Relaxed crystal structures

Tm2SiI2 (R-3m), relaxed in rev-vdW-DF2:
{"group": "R-3m", "cell": {"a": 4.128, "c": 31.275}, "sites": [["Tm", "6c", 0, 0, 0.3818], ["Si", "3a", 0, 0, 0], ["I", "6c", 0, 0, 0.2212]]}

Y2PI2 (R-3m), relaxed in rev-vdW-DF2:
{"group": "R-3m", "cell": {"a": 4.078, "c": 31.44}, "sites": [["Y", "6c", 0, 0, 0.3805], ["P", "3a", 0, 0, 0], ["I", "6c", 0, 0, 0.2212]]}

Y2PBr2 (R-3m), relaxed in rev-vdW-DF2:
{"group": "R-3m", "cell": {"a": 3.979, "c": 29.428}, "sites": [["Y", "6c", 0, 0, 0.3849], ["P", "3a", 0, 0, 0], ["Br", "6c", 0, 0, 0.22]]}

Zr2CBr2 (R-3m), relaxed in rev-vdW-DF2:
{"group": "R-3m", "cell": {"a": 3.49, "c": 28.487}, "sites": [["Zr", "6c", 0, 0, 0.3747], ["C", "3a", 0, 0, 0], ["Br", "6c", 0, 0, 0.2239]]}

Y2PCl2 (R-3m), relaxed in rev-vdW-DF2:
{"group": "R-3m", "cell": {"a": 3.922, "c": 27.519}, "sites": [["Y", "6c", 0, 0, 0.3894], ["P", "3a", 0, 0, 0], ["Cl", "6c", 0, 0, 0.2181]]}

Sc2NCl2 (R-3m), relaxed in rev-vdW-DF2:
{"group": "R-3m", "cell": {"a": 3.341, "c": 26.397}, "sites": [["Sc", "6c", 0, 0, 0.3781], ["N", "3a", 0, 0, 0], ["Cl", "6c", 0, 0, 0.2249]]}

Sc2NBr2 (R-3m), relaxed in rev-vdW-DF2:
{"group": "R-3m", "cell": {"a": 3.424, "c": 27.837}, "sites": [["Sc", "6c", 0, 0, 0.3751], ["N", "3a", 0, 0, 0], ["Br", "6c", 0, 0, 0.2255]]}

Ti2CCl2 (R-3m), relaxed in rev-vdW-DF2:
{"group": "R-3m", "cell": {"a": 3.213, "c": 25.87}, "sites": [["Ti", "6c", 0, 0, 0.3754], ["C", "3a", 0, 0, 0], ["Cl", "6c", 0, 0, 0.2267]]}

Ti2CF2 (R-3m), relaxed in rev-vdW-DF2:
{"group": "R-3m", "cell": {"a": 3.038, "c": 21.489}, "sites": [["Ti", "6c", 0, 0, 0.3863], ["C", "3a", 0, 0, 0], ["F", "6c", 0, 0, 0.2226]]}

Nb2CCl2 (R-3m), relaxed in rev-vdW-DF2:
{"group": "R-3m", "cell": {"a": 3.307, "c": 26.47}, "sites": [["Nb", "6c", 0, 0, 0.3742], ["C", "3a", 0, 0, 0], ["Cl", "6c", 0, 0, 0.2247]]}

Y2NBr2 (R-3m), relaxed in rev-vdW-DF2:
{"group": "R-3m", "cell": {"a": 3.644, "c": 29.012}, "sites": [["Y", "6c", 0, 0, 0.3776], ["N", "3a", 0, 0, 0], ["Br", "6c", 0, 0, 0.222]]}

Y2NBr2 (P-3m1), no spin, relaxed in rev-vdW-DF2:
{"group": "P-3m1", "cell": {"a": 3.64, "c": 9.658}, "sites": [["Y", "2d", "1/3", "2/3", 0.1332], ["N", "1a", 0, 0, 0], ["Br", "2d", "2/3", "1/3", 0.3347]]}
